Relaxed structures from a DFT study of Cr on Ga's site at the threading screw (c-type) dislocation in GaN (P63mc)

They can include metastable forms and reference structures, such as a clean host or a free molecule. Learned potentials proposed many of the starting structures, and made any amorphous part.

The defect in the dipole's cell (CrGa335N336, net moment 3 μB), relaxed in r2SCAN:
672
Lattice="17.5781 -19.2567 2.5678 20.6375 19.2567 -2.5087 0 0 10.3674" pbc="T T T"
N 15.382 13.301 -1.39
N 16.968 10.534 -1.337
N 23.311 10.563 -1.303
N 24.894 13.329 -1.292
N 20.139 10.553 -1.242
N 18.546 13.314 -1.188
N 21.721 13.325 -1.16
N 23.29 16.095 -0.991
Ga 13.752 8.698 -0.916
Ga 26.518 8.728 -0.888
N 20.115 16.086 -0.946
Ga 15.349 11.453 -0.798
Ga 15.345 5.948 -0.658
Ga 24.919 5.987 -0.677
Ga 16.942 8.702 -0.682
Ga 23.327 8.728 -0.667
Ga 24.923 11.477 -0.732
Ga 20.135 8.717 -0.597
Ga 18.536 11.461 -0.617
Ga 21.73 11.471 -0.596
Ga 16.935 14.211 -0.571
Ga 18.541 5.962 -0.507
Ga 21.731 5.978 -0.511
Ga 20.127 14.214 -0.459
Ga 23.32 14.223 -0.509
N 4.247 3.244 -0.252
Ga 16.953 3.211 -0.325
Ga 20.142 3.223 -0.275
Ga 23.322 3.243 -0.341
Ga 18.515 16.958 -0.239
Ga 21.702 16.967 -0.224
Ga 12.197 0.46 0.02
Ga 15.385 0.464 -0.007
Ga 18.567 0.468 0.006
Ga 21.737 0.482 0.017
Ga 24.879 0.517 -0.004
N 32.807 3.208 0.002
N 7.494 3.23 0.057
N 9.262 0.388 0.234
Ga 2.631 2.291 0.23
Ga 23.387 -2.262 0.387
Ga 5.826 2.289 0.352
Ga 34.457 2.26 0.383
N 28.254 -3.168 0.49
Ga 13.824 -2.285 0.482
N 9.054 5.95 0.501
N 31.226 5.961 0.473
Ga 26.567 -2.236 0.622
Ga 31.252 2.235 0.645
N 29.579 3.204 0.642
N 10.623 8.704 0.695
N 29.652 8.728 0.734
Ga 24.986 -5.014 0.786
N 8.945 -3.145 0.775
N 10.739 3.213 0.807
Ga 32.867 5.013 0.848
N 7.427 -5.925 0.918
Ga 12.239 -5.024 0.907
Ga 10.632 -2.244 0.937
Ga 9.05 2.385 0.871
Ga 7.394 5.032 0.871
N 28.063 5.962 0.928
N 12.223 5.943 0.972
N 13.795 8.697 1.04
Ga 10.643 -7.771 1.14
Ga 26.576 -7.781 1.082
N 31.381 -3.165 1.149
Ga 8.989 7.779 1.149
N 26.483 8.73 1.067
Ga 28.155 -4.998 1.19
N 15.394 11.441 1.155
N 24.897 11.497 1.223
N 5.811 -3.163 1.315
N 26.494 3.174 1.34
Ga 29.71 5.015 1.31
N 15.372 5.919 1.299
N 24.901 5.955 1.278
N 16.965 8.687 1.272
N 23.312 8.721 1.287
N 18.554 11.466 1.336
Ga 29.744 -7.789 1.447
Ga 9.059 -4.984 1.362
N 13.8 3.135 1.438
Ga 10.584 5.023 1.39
N 18.551 5.932 1.447
N 21.729 5.947 1.444
N 20.138 8.707 1.357
N 21.725 11.481 1.357
N 16.977 14.227 1.383
N 23.308 14.254 1.445
Ga 7.473 -7.771 1.497
N 34.518 -3.168 1.52
Ga 29.736 -2.202 1.539
Ga 12.166 7.785 1.537
Ga 28.112 7.8 1.543
N 20.138 14.239 1.494
N 16.972 3.163 1.632
N 23.331 3.183 1.616
Ga 13.759 10.536 1.647
Ga 31.33 -5.034 1.685
N 7.16 -0.37 1.662
N 28.247 0.359 1.724
N 20.152 3.178 1.681
Ga 26.52 10.565 1.715
N 18.547 16.996 1.714
N 21.712 17.005 1.73
Ga 5.874 -5.03 1.784
N 4.162 -0.388 1.805
Ga 28.126 2.295 1.841
Ga 26.528 5.055 1.815
Ga 15.348 7.781 1.84
Ga 24.928 7.81 1.847
Ga 15.372 13.256 1.842
Ga 7.394 -2.251 1.888
N 1.021 -0.407 1.853
N 32.874 -0.374 1.871
N 36.065 -0.409 1.923
N 15.414 0.392 1.949
Ga 13.752 5.025 1.868
Ga 16.952 10.526 1.893
Ga 23.332 10.56 1.926
Ga 24.927 13.319 1.936
N 12.251 0.288 1.976
N 18.588 0.415 1.963
N 21.774 0.424 1.975
N 24.977 0.415 1.96
Ga 18.544 7.79 1.998
Ga 21.737 7.805 2.002
Ga 20.14 10.547 1.988
Ga 18.543 13.288 2.042
N 29.536 -0.282 2.055
Ga 12.23 2.217 2.054
Ga 16.95 5.039 2.098
Ga 23.336 5.059 2.085
Ga 21.733 13.303 2.069
N 18.609 -16.02 2.249
Ga 4.247 -2.277 2.187
Ga 32.902 -2.292 2.154
N 2.618 2.355 2.187
Ga 20.144 5.05 2.164
Ga 23.321 16.059 2.236
N 15.395 -16.029 2.304
N 17.017 -2.341 2.279
N 20.209 -2.329 2.264
N 23.416 -2.322 2.346
Ga 8.804 0.344 2.309
Ga 15.381 2.285 2.318
Ga 24.939 2.315 2.285
N 34.442 2.342 2.343
N 5.803 2.382 2.301
Ga 20.127 16.044 2.281
N 13.836 -2.364 2.434
Ga 18.563 2.297 2.398
Ga 21.75 2.308 2.398
N 16.999 -13.288 2.5
N 20.21 -13.28 2.508
N 18.614 -5.075 2.485
N 21.817 -5.063 2.535
N 18.607 -10.541 2.597
N 17.009 -7.817 2.626
N 20.214 -7.809 2.61
N 15.417 -5.084 2.585
N 26.65 -2.337 2.601
Ga 2.599 0.465 2.588
Ga 5.715 0.476 2.583
N 31.23 2.421 2.635
N 13.785 -13.295 2.652
N 23.426 -13.288 2.69
N 15.397 -10.556 2.682
N 21.818 -10.546 2.681
N 25.016 -5.048 2.742
Ga 17.006 -0.457 2.7
Ga 20.183 -0.448 2.705
Ga 23.372 -0.431 2.734
Ga 34.479 0.442 2.69
Ga 31.362 0.542 2.691
Ga 37.653 0.455 2.667
Ga 17.014 -16.972 2.8
N 13.806 -7.818 2.795
N 23.421 -7.798 2.754
Ga 13.845 -0.462 2.753
Ga 26.579 -0.425 2.758
N 8.964 2.27 2.827
N 7.424 5.061 2.825
N 32.844 5.075 2.804
N 25.02 -10.55 2.915
N 12.194 -10.541 2.908
N 12.229 -5.093 2.86
N 10.678 -2.423 2.897
N 26.609 -7.797 3.037
Ga 18.617 -3.205 2.979
Ga 21.806 -3.189 3.017
Ga 4.201 3.216 2.974
Ga 15.415 -14.228 3.123
Ga 18.606 -14.218 3.057
Ga 21.792 -14.216 3.145
N 10.604 -7.773 3.097
N 28.207 -5.061 3.148
Ga 15.443 -3.213 3.067
Ga 10.715 -0.536 3.106
N 9.036 7.766 3.107
Ga 17.014 -11.469 3.231
Ga 20.201 -11.461 3.233
Ga 17.026 -5.965 3.202
Ga 20.213 -5.953 3.178
Ga 25.006 -3.165 3.193
Ga 32.871 3.195 3.223
Ga 15.425 -8.724 3.336
Ga 18.614 -8.709 3.26
Ga 21.804 -8.707 3.314
Ga 23.397 -5.941 3.313
N 9.007 -4.991 3.323
Ga 7.377 3.18 3.27
N 29.629 5.031 3.271
Ga 13.822 -11.475 3.385
Ga 23.388 -11.467 3.401
N 29.79 -7.798 3.404
Ga 13.849 -5.977 3.384
Ga 12.3 -3.242 3.364
N 10.629 4.97 3.352
Ga 24.982 -8.711 3.537
N 7.43 -7.755 3.454
N 29.935 -2.482 3.482
N 12.208 7.751 3.495
N 28.064 7.794 3.5
Ga 12.233 -8.708 3.568
Ga 26.563 -5.95 3.608
N 31.42 -5.087 3.634
N 13.795 10.528 3.603
Ga 10.646 -11.472 3.679
Ga 10.652 -5.935 3.725
N 5.842 -4.979 3.742
Ga 28.196 -3.232 3.713
Ga 8.982 5.925 3.725
Ga 31.286 5.942 3.698
N 26.485 10.564 3.67
N 7.427 -2.17 3.847
N 27.954 2.252 3.796
N 13.798 4.984 3.826
N 26.459 5.042 3.77
N 15.379 7.762 3.796
N 24.893 7.802 3.802
N 16.968 10.534 3.846
N 15.382 13.301 3.794
Ga 9.059 -8.697 3.9
Ga 28.155 -8.714 3.869
Ga 29.626 3.21 3.879
Ga 10.577 8.699 3.923
N 20.139 10.553 3.942
N 23.311 10.563 3.88
N 24.894 13.329 3.892
Ga 29.753 -5.968 4.035
Ga 9.077 -3.165 3.979
N 12.242 2.175 3.999
Ga 10.566 3.137 4
N 23.303 5.039 4.038
N 18.554 7.778 3.951
N 21.724 7.795 3.954
Ga 29.698 8.718 3.961
N 18.546 13.314 3.996
N 21.721 13.325 4.024
Ga 7.475 -5.93 4.145
N 32.987 -2.265 4.102
N 4.253 -2.23 4.143
Ga 29.727 -0.704 4.129
N 16.967 5.01 4.053
N 20.139 5.026 4.117
N 24.871 2.283 4.236
Ga 12.156 5.93 4.199
Ga 28.104 5.971 4.157
N 20.115 16.086 4.237
N 23.29 16.095 4.193
N 15.384 2.244 4.272
Ga 13.752 8.698 4.268
Ga 26.519 8.728 4.295
Ga 31.393 -3.306 4.4
N 18.558 2.262 4.352
N 21.726 2.274 4.351
Ga 15.349 11.453 4.385
Ga 5.894 -3.175 4.539
N 2.642 0.505 4.541
N 5.847 0.538 4.516
Ga 15.345 5.948 4.526
Ga 24.919 5.987 4.507
Ga 16.942 8.702 4.501
Ga 23.327 8.728 4.517
Ga 24.923 11.477 4.451
N 31.307 0.409 4.646
N 34.492 0.482 4.643
N 37.671 0.494 4.621
Ga 26.503 3.255 4.567
Ga 20.135 8.717 4.587
Ga 18.536 11.461 4.566
Ga 21.73 11.471 4.587
Ga 16.934 14.21 4.613
Ga 34.523 -3.228 4.746
N 13.776 -0.511 4.709
N 16.978 -0.495 4.655
N 20.159 -0.485 4.659
N 23.315 -0.477 4.686
N 26.401 -0.477 4.718
Ga 13.744 3.197 4.661
Ga 18.541 5.962 4.676
Ga 21.731 5.978 4.673
Ga 20.126 14.214 4.725
Ga 23.32 14.223 4.674
N 17.004 -16.915 4.758
Ga 23.322 3.243 4.843
N 18.602 -3.232 4.935
Ga 7.504 -0.402 4.901
Ga 28.009 0.51 4.927
N 4.247 3.245 4.932
Ga 16.953 3.211 4.858
Ga 20.142 3.223 4.908
Ga 18.515 16.958 4.945
N 18.603 -14.17 5.012
N 15.393 -3.235 5.024
N 21.81 -3.22 4.973
Ga 4.255 -0.446 5.038
Ga 21.702 16.967 4.959
N 15.402 -14.18 5.079
N 21.801 -14.162 5.099
N 20.22 -5.961 5.134
Ga 1.055 -0.458 5.082
Ga 32.891 -0.504 5.083
Ga 36.084 -0.473 5.148
N 10.463 -0.406 5.087
N 17.004 -11.44 5.187
N 20.209 -11.432 5.19
N 18.615 -8.694 5.227
N 17.004 -5.971 5.159
N 25.023 -3.215 5.154
Ga 12.197 0.46 5.204
Ga 15.385 0.464 5.176
Ga 18.567 0.467 5.19
Ga 21.737 0.482 5.201
Ga 24.879 0.517 5.18
N 7.495 3.23 5.241
N 32.806 3.207 5.185
N 13.798 -11.447 5.34
N 15.395 -8.71 5.29
N 21.831 -8.706 5.267
N 13.793 -5.966 5.341
N 23.428 -5.962 5.269
N 12.166 -3.207 5.327
N 23.416 -11.448 5.355
N 9.262 0.388 5.418
Ga 2.631 2.292 5.414
Ga 15.414 -16.06 5.53
Ga 18.6 -16.047 5.477
N 12.191 -8.705 5.524
N 25.027 -8.718 5.493
Ga 17.008 -2.289 5.508
Ga 20.197 -2.282 5.491
Ga 5.826 2.289 5.535
N 10.602 -11.467 5.636
N 26.627 -5.956 5.567
Ga 23.387 -2.262 5.57
Ga 34.456 2.259 5.566
Ga 17.009 -13.301 5.73
Ga 20.194 -13.291 5.737
N 10.587 -5.936 5.685
Ga 18.613 -5.042 5.715
N 28.253 -3.169 5.673
Ga 13.824 -2.285 5.665
N 9.055 5.948 5.685
N 31.224 5.96 5.656
Ga 18.605 -10.546 5.832
N 28.205 -8.728 5.827
Ga 20.232 -7.781 5.845
Ga 15.423 -5.041 5.814
Ga 21.806 -5.026 5.764
Ga 26.567 -2.236 5.806
Ga 31.251 2.234 5.828
N 29.579 3.203 5.825
Ga 13.827 -13.305 5.878
Ga 23.379 -13.301 5.916
Ga 15.416 -10.55 5.912
Ga 21.799 -10.541 5.91
N 9.015 -8.701 5.856
Ga 17.001 -7.793 5.862
N 10.625 8.703 5.88
N 29.65 8.728 5.918
Ga 13.824 -7.795 6.026
Ga 23.403 -7.785 5.985
N 29.796 -5.953 5.992
Ga 24.987 -5.015 5.97
N 8.945 -3.146 5.959
N 10.74 3.212 5.991
Ga 32.865 5.011 6.032
Ga 24.985 -10.553 6.143
Ga 12.232 -10.548 6.135
N 7.427 -5.925 6.102
Ga 12.24 -5.024 6.091
Ga 10.632 -2.244 6.121
Ga 9.05 2.384 6.054
Ga 7.395 5.031 6.055
N 28.062 5.962 6.112
N 12.223 5.943 6.155
N 13.796 8.697 6.223
Ga 10.644 -7.772 6.323
Ga 26.576 -7.782 6.265
N 31.38 -3.165 6.333
Ga 8.992 7.777 6.333
N 26.482 8.73 6.251
N 15.395 11.442 6.338
Ga 28.155 -4.998 6.374
N 24.896 11.497 6.407
Ga 9.06 -4.984 6.545
N 5.811 -3.163 6.498
N 26.494 3.174 6.524
Ga 29.709 5.014 6.494
N 15.373 5.919 6.483
N 24.901 5.955 6.462
N 16.965 8.687 6.456
N 20.138 8.707 6.541
N 23.312 8.721 6.471
N 18.554 11.466 6.52
N 21.724 11.481 6.541
Ga 29.744 -7.789 6.631
N 13.801 3.135 6.622
Ga 10.584 5.022 6.574
N 18.551 5.932 6.631
N 21.728 5.947 6.628
N 16.978 14.228 6.567
N 23.307 14.254 6.629
Ga 7.474 -7.771 6.68
N 34.518 -3.168 6.704
Ga 29.736 -2.202 6.723
Ga 12.167 7.785 6.721
Ga 28.111 7.8 6.727
N 20.138 14.239 6.678
N 7.16 -0.37 6.846
N 16.972 3.163 6.815
N 23.331 3.183 6.8
Ga 13.761 10.535 6.831
Ga 31.329 -5.034 6.869
N 28.247 0.359 6.907
N 20.152 3.178 6.864
Ga 26.518 10.565 6.899
N 18.548 16.996 6.898
N 21.712 17.005 6.914
Ga 5.874 -5.03 6.967
N 1.021 -0.407 7.037
N 4.162 -0.388 6.989
Ga 28.125 2.295 7.025
Ga 26.527 5.055 6.998
Ga 15.348 7.781 7.024
Ga 24.928 7.81 7.031
Ga 15.372 13.256 7.025
Ga 7.394 -2.252 7.072
N 32.874 -0.373 7.055
N 36.065 -0.409 7.106
N 15.414 0.391 7.133
N 18.588 0.415 7.146
N 24.978 0.416 7.143
Ga 13.752 5.025 7.052
Ga 16.953 10.526 7.077
Ga 23.332 10.56 7.11
Ga 24.927 13.319 7.12
N 29.536 -0.282 7.238
N 12.251 0.288 7.159
N 21.774 0.424 7.158
Ga 12.23 2.217 7.238
Ga 18.545 7.79 7.182
Ga 21.737 7.805 7.185
Ga 20.14 10.547 7.172
Ga 18.543 13.288 7.225
Ga 32.902 -2.292 7.338
Ga 16.95 5.039 7.282
Ga 20.144 5.05 7.347
Ga 23.335 5.059 7.268
Ga 21.733 13.303 7.253
N 18.608 -16.018 7.433
Ga 4.247 -2.277 7.371
N 20.209 -2.33 7.448
N 2.618 2.355 7.37
Ga 23.32 16.059 7.42
N 15.394 -16.03 7.488
N 17.018 -2.343 7.463
N 23.419 -2.318 7.529
Ga 8.803 0.344 7.493
Ga 15.381 2.285 7.502
Ga 24.939 2.316 7.469
N 34.442 2.342 7.527
N 5.803 2.383 7.485
Ga 20.127 16.044 7.465
N 13.835 -2.364 7.617
Ga 18.563 2.297 7.582
Ga 21.75 2.308 7.582
N 16.995 -13.287 7.684
N 20.21 -13.275 7.692
N 18.616 -5.086 7.671
N 21.828 -5.051 7.718
N 13.782 -13.298 7.836
N 18.595 -10.545 7.792
N 16.944 -7.828 7.823
N 20.303 -7.791 7.796
N 15.413 -5.083 7.768
N 26.652 -2.336 7.785
Ga 2.599 0.465 7.772
Ga 5.715 0.477 7.767
N 31.23 2.421 7.819
N 23.427 -13.289 7.873
N 15.385 -10.559 7.865
N 21.825 -10.544 7.865
N 23.452 -7.798 7.939
N 25.021 -5.045 7.926
Ga 13.845 -0.462 7.936
Ga 17.006 -0.458 7.884
Ga 20.182 -0.448 7.888
Ga 23.374 -0.429 7.918
Ga 26.58 -0.424 7.941
Ga 34.479 0.442 7.873
Ga 31.362 0.542 7.875
Ga 37.653 0.455 7.85
Ga 17.014 -16.971 7.984
N 13.782 -7.819 7.978
N 12.226 -5.091 8.044
N 8.963 2.27 8.011
N 7.423 5.061 8.009
N 32.844 5.075 7.988
N 25.025 -10.551 8.1
N 12.189 -10.543 8.092
N 10.677 -2.422 8.081
Ga 18.604 -14.214 8.241
N 26.62 -7.796 8.221
Ga 18.617 -3.21 8.162
Ga 21.81 -3.183 8.201
Ga 4.201 3.216 8.157
Ga 15.413 -14.229 8.307
Ga 21.792 -14.214 8.329
N 10.595 -7.772 8.28
N 28.209 -5.059 8.332
Ga 15.442 -3.213 8.251
Ga 10.715 -0.535 8.29
N 9.036 7.766 8.291
Ga 17.003 -11.465 8.42
Ga 20.204 -11.452 8.422
Cr 18.625 -8.678 8.383
Ga 17.017 -5.967 8.391
Ga 20.232 -5.944 8.369
Ga 25.008 -3.163 8.376
Ga 32.871 3.195 8.407
Ga 15.393 -8.732 8.531
Ga 21.84 -8.707 8.51
Ga 23.404 -5.941 8.494
N 9.005 -4.99 8.506
Ga 12.299 -3.241 8.548
Ga 7.377 3.18 8.454
N 10.629 4.97 8.536
N 29.629 5.031 8.455
Ga 13.815 -11.479 8.569
Ga 23.392 -11.469 8.584
N 7.426 -7.754 8.638
N 29.794 -7.798 8.587
Ga 13.845 -5.979 8.567
Ga 24.997 -8.712 8.723
N 29.936 -2.481 8.666
N 12.208 7.751 8.679
N 28.064 7.794 8.684
Ga 12.22 -8.709 8.754
Ga 26.566 -5.949 8.792
N 31.421 -5.086 8.818
N 13.795 10.528 8.787
Ga 10.642 -11.473 8.863
Ga 10.649 -5.935 8.909
N 5.842 -4.979 8.926
Ga 28.198 -3.232 8.897
Ga 8.981 5.925 8.909
Ga 31.286 5.942 8.882
N 26.484 10.564 8.854
N 7.426 -2.17 9.031
N 27.954 2.253 8.98
N 13.797 4.984 9.01
N 26.459 5.042 8.953
N 15.379 7.762 8.979
N 24.893 7.802 8.985
Ga 9.054 -8.697 9.084
Ga 28.161 -8.714 9.054
Ga 29.626 3.21 9.063
N 18.554 7.778 9.135
N 21.724 7.795 9.138
Ga 10.577 8.699 9.107
Ga 29.698 8.718 9.145
Ga 29.754 -5.968 9.219
Ga 9.077 -3.165 9.163
N 12.242 2.175 9.182
Ga 10.566 3.137 9.184
N 16.967 5.01 9.236
N 23.303 5.039 9.221
Ga 7.474 -5.93 9.329
N 32.988 -2.265 9.286
N 4.253 -2.23 9.327
Ga 29.727 -0.703 9.313
N 20.139 5.026 9.301
Ga 28.104 5.971 9.341
N 24.871 2.283 9.42
Ga 12.156 5.93 9.383
N 15.383 2.244 9.455
N 18.558 2.262 9.536
N 21.726 2.274 9.535
Ga 31.394 -3.305 9.584
Ga 5.894 -3.174 9.723
N 2.642 0.505 9.725
N 5.847 0.538 9.699
N 16.978 -0.494 9.839
N 20.159 -0.485 9.842
N 31.307 0.41 9.83
N 34.493 0.483 9.827
N 37.671 0.494 9.804
Ga 13.743 3.197 9.844
Ga 26.503 3.255 9.751
N 17.004 -16.915 9.941
Ga 34.523 -3.228 9.93
N 13.776 -0.51 9.893
N 23.315 -0.477 9.87
N 26.401 -0.477 9.901
N 18.602 -3.23 10.117
Ga 7.504 -0.402 10.085
Ga 28.009 0.511 10.111
N 18.603 -14.171 10.195
N 15.392 -3.234 10.208
N 21.81 -3.22 10.158
Ga 4.255 -0.447 10.222
N 15.402 -14.18 10.263
N 21.801 -14.162 10.282
N 17.003 -5.967 10.343
N 20.22 -5.959 10.322
N 25.023 -3.214 10.338
Ga 1.055 -0.459 10.265
Ga 32.892 -0.504 10.266
Ga 36.084 -0.473 10.332
N 10.463 -0.406 10.271
N 17.001 -11.441 10.373
N 20.209 -11.432 10.374
N 18.607 -8.692 10.355
N 13.797 -11.446 10.524
N 23.416 -11.447 10.538
N 15.391 -8.708 10.483
N 21.83 -8.702 10.463
N 13.792 -5.964 10.524
N 23.428 -5.96 10.452
N 12.165 -3.206 10.511
Ga 15.414 -16.06 10.714
Ga 18.6 -16.047 10.66
N 12.19 -8.704 10.71
N 25.027 -8.716 10.679
Ga 17.008 -2.288 10.691
Ga 20.196 -2.281 10.675
N 10.601 -11.466 10.82
N 26.627 -5.955 10.751
Ga 17.009 -13.3 10.913
Ga 20.193 -13.29 10.92
N 10.587 -5.935 10.869
Ga 18.612 -5.038 10.898
Ga 21.806 -5.027 10.948
Ga 18.604 -10.534 11.002
N 9.014 -8.701 11.04
N 28.206 -8.727 11.011
Ga 17.012 -7.797 11.033
Ga 20.21 -7.789 11.016
Ga 15.422 -5.04 10.999
Ga 13.827 -13.305 11.062
Ga 23.378 -13.3 11.099
Ga 15.416 -10.55 11.096
Ga 21.798 -10.541 11.094
Ga 13.822 -7.792 11.21
Ga 23.402 -7.783 11.168
N 29.796 -5.953 11.176
Ga 24.984 -10.553 11.327
Ga 12.232 -10.548 11.319
